Relaxed point defects in TlScSiSeS3 (P21)

Each is one defect in a periodic cell, named by the atoms that it adds and removes. Nearby atoms may have rearranged, and its site needn't be the most stable one. Unless it was free, the lattice is the bulk crystal's, which may come from another functional.

Hf in place of one Sc atom (HfS24Sc7Se8Si8Tl8, charge -1), loosely relaxed in r2SCAN:
56
Lattice="-3.4544 6.6168 -8.2095 -3.4544 -6.6168 -8.2095 -12.4338 0 0.1327" pbc="T T T"
Tl -18.057 -0.2 -15.86
Tl -11.252 -0.06 -15.638
Se -8.596 -1.174 -14.341
Se -14.127 -1.366 -14.099
S -13.9 1.936 -13.672
S -7.675 1.884 -13.619
S -16.99 0.539 -12.928
S -10.907 0.959 -12.693
Hf -6.852 -0.466 -12.442
Sc -13.181 0.073 -11.825
S -11.935 -2.483 -11.744
S -5.66 -2.706 -11.574
S -8.771 -1.279 -10.901
Si -16.404 0.242 -10.904
Si -10.097 0.393 -10.829
S -15.086 -1.412 -10.708
Se -8.652 -4.559 -10.418
Se -14.95 1.908 -10.384
Se -14.8 -4.688 -10.319
Se -8.896 2.159 -10.16
S -5.761 0.239 -9.974
S -11.77 0.082 -9.574
Tl -5.107 3.144 -8.771
Tl -11.198 -3.318 -8.7
Tl -4.846 -3.312 -8.686
Tl -11.345 3.21 -8.698
Tl -8.242 0.186 -7.588
Tl -14.385 0.007 -7.517
S -7.66 3.37 -6.777
S -13.759 -3.096 -6.597
S -7.482 -3.019 -6.613
S -13.681 3.557 -6.598
Se -10.677 -1.362 -5.892
Se -4.393 -1.348 -5.899
S -4.179 2.12 -5.605
Si -9.177 -2.985 -5.393
Si -2.947 -3.034 -5.394
S -10.481 1.87 -5.448
Si -9.244 3.582 -5.434
Si -2.877 3.841 -5.429
S -13.553 0.784 -4.576
S -7.333 0.795 -4.594
Sc -6.183 3.469 -4.571
Sc -12.318 -3.156 -4.416
Sc -12.366 3.368 -4.359
Sc -6.155 -3.18 -4.338
Sc -3.509 0.311 -3.719
Sc -9.656 0.103 -3.605
S -2.163 -2.561 -3.506
S -8.504 -2.431 -3.454
S -5.289 -1.292 -2.612
Si -12.846 0.32 -2.642
Si -6.615 0.354 -2.648
S -11.588 -1.381 -2.537
S -2.089 0.324 -1.523
S -8.284 0.272 -1.384

Hf in place of one Sc atom (HfS24Sc7Se8Si8Tl8, atomic moments summing to 0.6 μB), relaxed in r2SCAN:
56
Lattice="-3.4544 6.6168 -8.2095 -3.4544 -6.6168 -8.2095 -12.4338 0 0.1327" pbc="T T T"
Tl -11.594 -0.024 -15.791
Tl -17.801 -0.012 -15.743
Se -7.941 -1.314 -14.164
Se -14.15 -1.34 -14.112
S -13.948 1.927 -13.682
S -7.714 1.902 -13.719
S -10.841 0.824 -12.832
S -17.084 0.798 -12.745
Hf -6.962 0.105 -11.954
S -5.782 -2.442 -11.782
Sc -13.164 0.123 -11.839
S -11.956 -2.473 -11.691
Si -10.081 0.314 -10.929
S -8.836 -1.398 -10.826
Si -16.343 0.312 -10.819
S -15.075 -1.38 -10.748
Se -8.651 -4.658 -10.39
Se -8.572 1.933 -10.433
Se -14.871 -4.634 -10.299
Se -14.886 1.971 -10.323
S -5.62 0.249 -9.722
S -11.743 0.274 -9.636
Tl -5.035 -3.342 -8.794
Tl -4.994 3.321 -8.804
Tl -11.206 -3.344 -8.709
Tl -11.164 3.318 -8.707
Tl -8.168 0.009 -7.557
Tl -14.299 0.002 -7.495
S -7.567 -3.046 -6.684
S -7.554 3.547 -6.675
S -13.757 -3.062 -6.623
S -13.765 3.552 -6.62
Se -4.481 -1.356 -5.982
Se -10.704 -1.336 -5.894
S -4.276 1.923 -5.563
Si -2.997 -2.993 -5.492
S -10.485 1.931 -5.456
Si -3.017 3.628 -5.505
Si -9.232 -2.989 -5.409
Si -9.223 3.634 -5.404
S -7.383 0.817 -4.592
Sc -6.175 -3.202 -4.457
S -13.603 0.852 -4.51
Sc -12.382 -3.168 -4.384
Sc -12.392 3.429 -4.373
Sc -6.174 3.396 -4.438
Sc -3.504 0.108 -3.715
S -2.283 -2.476 -3.567
Sc -9.718 0.114 -3.625
S -8.511 -2.49 -3.485
Si -6.658 0.304 -2.669
S -5.41 -1.404 -2.601
Si -12.882 0.333 -2.588
S -11.621 -1.371 -2.531
S -2.123 0.233 -1.461
S -8.329 0.232 -1.395

Hf in place of one Sc atom (HfS48Sc15Se16Si16Tl16, charge +1), relaxed in r2SCAN:
112
Lattice="-12.4338 -6.6168 0.1327 -9.6713 6.6168 -8.1431 2.7625 -13.2336 -8.2759" pbc="T T T"
S -11.019 -9.702 -14.906
S -17.208 -9.694 -14.823
Se -7.925 -7.914 -14.184
Se -14.15 -7.952 -14.093
S -7.68 -4.737 -13.758
S -13.949 -11.317 -13.697
Si -6.48 -9.605 -13.726
Si -18.87 -9.614 -13.556
Si -12.683 -9.615 -13.629
S -17.105 -12.481 -12.757
S -10.837 -12.416 -12.803
S -10.836 -5.796 -12.81
Sc -9.645 -9.861 -12.685
Sc -3.419 -9.819 -12.739
S -17.06 -5.814 -12.728
Sc -9.633 -3.211 -12.682
Sc -15.815 -9.778 -12.6
Hf -6.961 -6.526 -11.947
Sc -13.166 -13.142 -11.848
S -5.803 -9.057 -11.788
Sc -19.385 -6.533 -11.761
Sc -13.164 -6.507 -11.837
S -11.959 -15.715 -11.724
S -11.947 -9.113 -11.704
S -11.952 -2.508 -11.715
S -18.153 -9.129 -11.629
Si -3.897 -6.323 -10.962
Si -10.112 -12.922 -10.875
S -2.651 -8.02 -10.869
Si -10.107 -6.304 -10.894
Si -10.109 0.295 -10.872
S -8.859 -14.628 -10.798
S -8.823 -8.004 -10.846
Si -16.321 -6.302 -10.805
S -8.862 -1.42 -10.794
S -15.056 -8.005 -10.719
S -15.072 -1.398 -10.739
Se -2.427 -11.26 -10.469
Se -8.544 -4.704 -10.47
Se -14.897 -11.271 -10.351
Se -8.646 -11.262 -10.41
Se -8.634 1.95 -10.407
Se -14.844 -4.649 -10.346
S -5.622 -6.386 -9.751
S -5.569 -13 -9.674
S -11.789 -12.996 -9.616
S -11.744 -6.363 -9.604
S -11.782 0.229 -9.606
S -17.989 -6.388 -9.534
Tl -11.203 -16.522 -8.778
Tl -4.989 -9.959 -8.79
Tl -4.964 -3.227 -8.775
Tl -11.209 3.288 -8.778
Tl -11.224 -9.953 -8.718
Tl -17.4 -3.3 -8.68
Tl -11.202 -3.253 -8.712
Tl -1.938 -13.231 -7.653
Tl -8.16 -13.213 -7.569
Tl -1.921 -6.6 -7.613
Tl -8.151 0.016 -7.557
Tl -14.362 -6.603 -7.49
Tl -8.178 -6.619 -7.529
Tl -20.554 -0.011 -7.521
Tl -14.381 0.012 -7.512
S -1.335 -9.686 -6.763
S -7.563 -9.695 -6.696
S -7.566 -3.073 -6.704
S -7.562 3.551 -6.696
S -13.777 -9.694 -6.629
S -13.784 -3.074 -6.635
Se -4.479 -7.959 -5.968
Se -4.483 -1.338 -5.966
Se -10.701 -14.611 -5.888
Se -10.704 -7.969 -5.891
Se -10.708 -1.337 -5.897
Se -16.928 -1.339 -5.833
S -4.267 -11.323 -5.576
S -4.271 -4.706 -5.577
S -10.484 -11.338 -5.498
Si -3.012 -9.616 -5.5
S -10.487 -4.704 -5.509
Si -3.017 -3 -5.497
S -10.493 1.925 -5.525
Si -9.233 -9.627 -5.424
S -16.717 -4.698 -5.43
Si -15.457 -2.995 -5.369
Si -9.236 -2.994 -5.434
S -1.168 -5.81 -4.652
S -7.389 -5.798 -4.592
S -7.403 0.856 -4.578
Sc -6.173 -9.828 -4.467
S -13.606 -5.798 -4.525
Sc -6.177 -3.211 -4.471
Sc -12.391 -9.838 -4.396
Sc -12.391 -3.211 -4.402
Sc -3.501 -6.521 -3.703
Sc -3.497 0.101 -3.693
Sc -9.716 -6.525 -3.631
S -2.285 -2.494 -3.573
Sc -9.722 0.099 -3.631
S -8.499 -9.117 -3.503
S -8.503 -2.482 -3.513
Si -6.649 -6.305 -2.671
Si -6.66 0.32 -2.666
Si -12.874 -6.307 -2.603
S -5.409 -1.389 -2.602
S -11.622 -8.018 -2.523
Se -5.179 -4.647 -2.208
Se -11.399 -4.651 -2.14
S -2.11 0.242 -1.467
S -8.32 -6.378 -1.403
Tl -7.732 -3.297 -0.545

Hf in place of one Sc atom (HfS24Sc7Se8Si8Tl8, charge +1), relaxed in HSE06:
56
Lattice="-3.4544 6.6168 -8.2095 -3.4544 -6.6168 -8.2095 -12.4338 0 0.1327" pbc="T T T"
Tl -17.787 -0.041 -15.794
Tl -11.606 -0.037 -15.806
Se -7.904 -1.306 -14.179
Se -14.139 -1.346 -14.104
S -7.69 1.906 -13.719
S -13.954 1.932 -13.649
S -17.108 0.794 -12.762
S -10.836 0.856 -12.823
Hf -6.962 0.112 -11.947
S -5.792 -2.404 -11.767
Sc -13.158 0.117 -11.848
S -11.942 -2.45 -11.684
S -8.83 -1.374 -10.881
Si -10.115 0.319 -10.918
S -15.078 -1.376 -10.777
Si -16.338 0.307 -10.846
Se -8.554 1.901 -10.454
Se -8.654 -4.665 -10.396
Se -14.882 -4.638 -10.308
Se -14.913 1.963 -10.331
S -5.626 0.237 -9.765
S -11.757 0.273 -9.637
Tl -5.029 -3.382 -8.794
Tl -4.996 3.321 -8.797
Tl -11.224 -3.393 -8.698
Tl -11.192 3.322 -8.681
Tl -14.318 -0.04 -7.496
Tl -8.172 -0.027 -7.531
S -7.564 -3.055 -6.662
S -7.547 3.548 -6.659
S -13.752 -3.064 -6.584
S -13.756 3.566 -6.591
Se -4.475 -1.374 -5.975
Se -10.692 -1.343 -5.887
Si -2.985 -2.982 -5.46
S -4.264 1.941 -5.545
Si -3.006 3.636 -5.484
Si -9.23 -2.991 -5.39
S -10.478 1.94 -5.436
Si -9.214 3.637 -5.389
S -7.382 0.838 -4.595
Sc -6.188 -3.19 -4.465
S -13.618 0.877 -4.514
Sc -6.189 3.373 -4.451
Sc -12.369 -3.145 -4.378
Sc -12.382 3.421 -4.379
Sc -3.507 0.113 -3.701
Sc -9.716 0.118 -3.626
S -8.499 -2.47 -3.478
S -2.274 -2.463 -3.546
Si -6.662 0.304 -2.68
S -5.408 -1.398 -2.626
Si -12.889 0.337 -2.605
S -11.622 -1.359 -2.548
S -2.132 0.233 -1.485
S -8.332 0.23 -1.416

Hf in place of one Sc atom (HfS24Sc7Se8Si8Tl8, atomic moments summing to 0.6 μB), relaxed in HSE06:
56
Lattice="-3.4544 6.6168 -8.2095 -3.4544 -6.6168 -8.2095 -12.4338 0 0.1327" pbc="T T T"
Tl -11.596 -0.063 -15.792
Tl -17.808 -0.046 -15.735
Se -7.946 -1.329 -14.155
Se -14.144 -1.347 -14.103
S -13.94 1.935 -13.665
S -7.707 1.917 -13.704
S -10.844 0.835 -12.843
S -17.074 0.839 -12.75
Hf -6.96 0.104 -11.945
S -5.76 -2.422 -11.781
Sc -13.161 0.128 -11.841
S -11.955 -2.457 -11.685
Si -10.069 0.31 -10.954
S -15.083 -1.368 -10.768
S -8.849 -1.41 -10.834
Si -16.355 0.32 -10.831
Se -8.653 -4.674 -10.403
Se -8.591 1.934 -10.43
Se -14.887 -4.645 -10.311
Se -14.889 1.965 -10.326
S -11.745 0.276 -9.668
S -5.61 0.264 -9.714
Tl -5.027 -3.375 -8.788
Tl -4.992 3.277 -8.803
Tl -11.193 -3.356 -8.716
Tl -11.16 3.257 -8.716
Tl -8.163 -0.024 -7.577
Tl -14.297 -0.038 -7.521
S -7.557 -3.043 -6.664
S -7.552 3.551 -6.653
S -13.744 -3.058 -6.615
S -13.762 3.555 -6.6
Se -4.466 -1.362 -5.985
Se -10.689 -1.343 -5.892
Si -2.986 -2.993 -5.489
S -4.273 1.933 -5.537
Si -3.013 3.633 -5.488
Si -9.222 -2.987 -5.395
S -10.487 1.938 -5.437
Si -9.221 3.634 -5.389
S -7.394 0.832 -4.603
Sc -6.174 -3.214 -4.457
S -13.615 0.867 -4.526
Sc -12.385 -3.183 -4.389
Sc -12.393 3.433 -4.374
Sc -6.179 3.402 -4.432
Sc -3.504 0.102 -3.724
S -2.274 -2.454 -3.572
Sc -9.717 0.114 -3.631
S -8.501 -2.472 -3.48
Si -6.669 0.306 -2.689
S -11.627 -1.367 -2.563
S -5.412 -1.394 -2.637
Si -12.89 0.329 -2.614
S -2.133 0.231 -1.495
S -8.338 0.238 -1.421

Hf in place of one Sc atom (HfS24Sc7Se8Si8Tl8, charge -1), loosely relaxed in HSE06:
56
Lattice="-3.4544 6.6168 -8.2095 -3.4544 -6.6168 -8.2095 -12.4338 0 0.1327" pbc="T T T"
Tl -18.031 -0.276 -15.874
Tl -11.231 -0.119 -15.622
Se -8.592 -1.157 -14.356
Se -14.124 -1.361 -14.097
S -13.903 1.947 -13.644
S -7.68 1.898 -13.588
S -16.997 0.537 -12.952
S -10.903 0.978 -12.698
Hf -6.847 -0.461 -12.442
Sc -13.174 0.066 -11.835
S -11.933 -2.463 -11.748
S -5.648 -2.677 -11.552
S -8.786 -1.281 -10.907
Si -16.414 0.236 -10.931
Si -10.098 0.407 -10.84
S -15.082 -1.406 -10.724
Se -8.655 -4.552 -10.436
Se -14.975 1.903 -10.393
Se -14.819 -4.681 -10.31
Se -8.901 2.168 -10.161
S -5.773 0.252 -10.008
S -11.778 0.079 -9.608
Tl -5.1 3.108 -8.766
Tl -11.198 -3.372 -8.704
Tl -4.845 -3.379 -8.664
Tl -11.379 3.177 -8.7
Tl -8.179 0.111 -7.603
Tl -14.353 -0.071 -7.514
S -7.653 3.368 -6.756
S -13.755 -3.091 -6.564
S -7.48 -3 -6.594
S -13.684 3.568 -6.566
Se -10.658 -1.351 -5.903
Se -4.39 -1.347 -5.897
S -4.189 2.136 -5.577
Si -9.176 -2.974 -5.377
Si -2.95 -3.023 -5.368
S -10.502 1.882 -5.432
Si -9.248 3.582 -5.425
Si -2.879 3.843 -5.394
S -13.559 0.805 -4.572
S -7.344 0.833 -4.602
Sc -6.188 3.485 -4.573
Sc -12.317 -3.137 -4.405
Sc -12.365 3.378 -4.35
Sc -6.164 -3.178 -4.334
Sc -3.505 0.308 -3.732
Sc -9.651 0.116 -3.625
S -2.151 -2.522 -3.495
S -8.506 -2.407 -3.448
Si -6.615 0.366 -2.673
S -11.579 -1.365 -2.56
S -5.298 -1.284 -2.628
Si -12.852 0.327 -2.648
S -2.102 0.325 -1.541
S -8.289 0.268 -1.416
